Relaxed structures from a DFT study of interstitial O in amorphous InGaZnO4

They can include metastable forms and reference structures, such as a clean host or a free molecule. Learned potentials proposed many of the starting structures, and made any amorphous part.

A periodic cell (Ga24In24O97Zn24, charge -2), relaxed in HSE06:
169
Lattice="12.855 0 0 0 12.855 0 0 0 12.855" pbc="T T T"
O 6.639 10.077 0.044
O 5.461 7.511 0.17
O 0.884 7.713 0.327
O 11.299 8.651 0.312
In 2.888 7.923 0.399
O 8.287 7.524 0.479
O 3.057 9.976 0.459
Zn 4.797 10.824 0.859
O 0.836 3.951 0.972
O 0.286 10.947 1.035
In 7.973 11.553 0.984
Ga 5.876 0.776 1.126
Zn 8.022 3.385 1.139
Zn 11.274 10.461 1.148
In 5.129 5.779 1.327
Ga 6.675 8.553 1.314
In 11.693 4.166 1.445
Zn 0.743 0.422 1.487
Ga 10.334 1.023 1.481
Zn 2.468 3.046 1.58
O 11.186 6.09 1.584
O 9.946 2.868 1.749
Zn 12.427 7.492 1.684
O 4.385 1.707 1.828
O 6.642 4.56 1.937
Zn 9.431 6.756 1.906
O 7.016 1.951 2.108
O 3.464 6.901 2.085
O 6.139 12.059 2.06
O 2.331 12.205 2.12
O 11.848 0.442 2.293
O 5.254 9.487 2.255
O 7.87 9.815 2.343
O 9.096 12.812 2.362
O 3.748 4.29 2.576
O 6.28 7.075 2.805
In 1.391 10.521 2.804
O 1.64 1.808 2.926
O 10.61 10.506 3.029
In 5.518 3.087 3.08
O 0.327 8.572 3.149
In 3.359 0.631 3.35
O 8.903 5.305 3.257
Ga 2.994 5.676 3.44
O 9.917 7.871 3.495
Zn 4.616 8.169 3.528
Zn 7.946 0.956 3.573
O 11.875 3.823 3.571
Ga 9.145 9.513 3.617
Ga 7.129 5.663 3.699
O 1.223 6.052 3.738
In 6.24 10.815 3.715
Zn 10.052 3.019 3.852
O 2.743 9.335 3.858
Zn 11.053 12.318 3.859
Zn 11.813 9.421 4.185
Ga 1.682 7.864 4.317
In 0.207 1.918 4.416
O 0.042 11.184 4.361
O 4.361 11.999 4.487
O 11.075 1.418 4.641
O 4.481 1.984 4.61
O 8.371 2.538 4.607
O 6.092 4.438 4.646
Ga 0.048 4.938 4.628
O 3.519 6.905 4.75
O 7.045 12.572 4.824
In 9.824 6.283 4.87
O 5.43 9.382 5.03
O 8.155 9.983 5.106
O 7.779 6.732 5.346
Zn 3.695 10.338 5.298
O 1.057 3.605 5.381
O 11.759 5.98 5.58
In 5.367 0.469 5.835
O 11.03 8.955 5.841
O 10.246 11.96 5.81
O 0.939 0.616 5.91
Zn 4.823 3.594 5.886
Ga 0.628 11.701 6.034
O 1.168 8.043 6.058
Zn 8.305 11.802 6.1
In 6.969 8.527 6.156
O 2.203 10.881 6.427
Zn 10.669 1.014 6.486
In 7.939 3.041 6.543
O 9.371 4.891 6.485
O 3.488 4.714 6.584
Zn 12.255 7.664 6.675
Ga 10.735 10.48 6.808
O 5.831 2.255 6.934
In 3.949 6.741 6.9
Ga 1.917 3.845 7.032
Ga 7.791 5.852 7.153
O 5.991 6.839 7.243
Ga 1.986 9.249 7.193
O 3.817 8.916 7.284
O 9.08 1.615 7.394
O 12.394 11.016 7.422
O 11.953 1.894 7.623
Zn 11.241 5.175 7.554
O 4.627 12.626 7.637
O 0.602 4.839 7.821
Zn 0.909 1.177 7.868
O 2.544 2.308 7.859
O 6.825 9.599 7.931
O 7.811 12.185 7.894
O 7.303 4.319 8.09
O 8.393 7.271 8.123
O 11.467 6.992 8.223
O 9.745 10.027 8.258
In 5.134 10.704 8.283
In 4.503 1.839 8.576
O 2.881 6.753 8.695
O 1.177 9.038 8.777
Ga 8.518 0.827 8.976
Zn 6.71 7.635 9.012
In 10 8.076 9.139
Ga 8.153 10.734 9.075
Ga 11.352 2.554 9.194
O 1.01 12.574 9.247
O 11.046 4.382 9.339
In 1.213 5.863 9.476
In 12.701 10.519 9.534
O 6.95 1.656 9.739
O 3.652 10.49 9.68
Zn 2.788 12.12 9.663
In 3.069 8.554 9.785
O 4.784 3.447 9.943
O 9.842 1.864 9.959
O 6.376 11.16 10
In 6.848 3.833 10.101
O 12.848 2.117 10.213
O 5.333 8.232 10.191
O 8.862 12.199 10.195
O 4.118 0.655 10.292
O 8.322 9.168 10.397
O 11.329 9.071 10.497
O 6.667 5.928 10.603
O 1.922 4.377 10.752
Ga 11.164 5.454 10.851
O 12.681 6.528 10.874
O 11.829 11.985 10.86
In 6.199 0.085 10.965
Ga 0.298 0.417 10.964
O 9.79 6.679 11.013
Zn 6.418 9.551 11.112
O 0.969 9.681 11.245
Ga 3.6 3.894 11.277
Ga 5.078 6.723 11.349
O 3.213 7.232 11.362
Ga 10.132 12.324 11.477
Zn 9.759 2.72 11.694
O 2.003 12.342 11.685
Ga 12.631 8.267 11.751
In 0.599 3.221 11.904
Zn 8.162 6.003 11.88
Ga 3.327 0.743 12.034
O 8.168 3.917 12.002
In 9.574 8.812 12.037
O 11.33 4.029 12.091
O 4.591 5.065 12.27
O 2.98 2.497 12.396
O 10.164 0.971 12.532
O 0.387 1.252 12.643
Ga 1.578 10.762 12.579
O 7.249 0.415 12.697
O 4.72 12.652 12.714
O 9.725 10.951 12.763
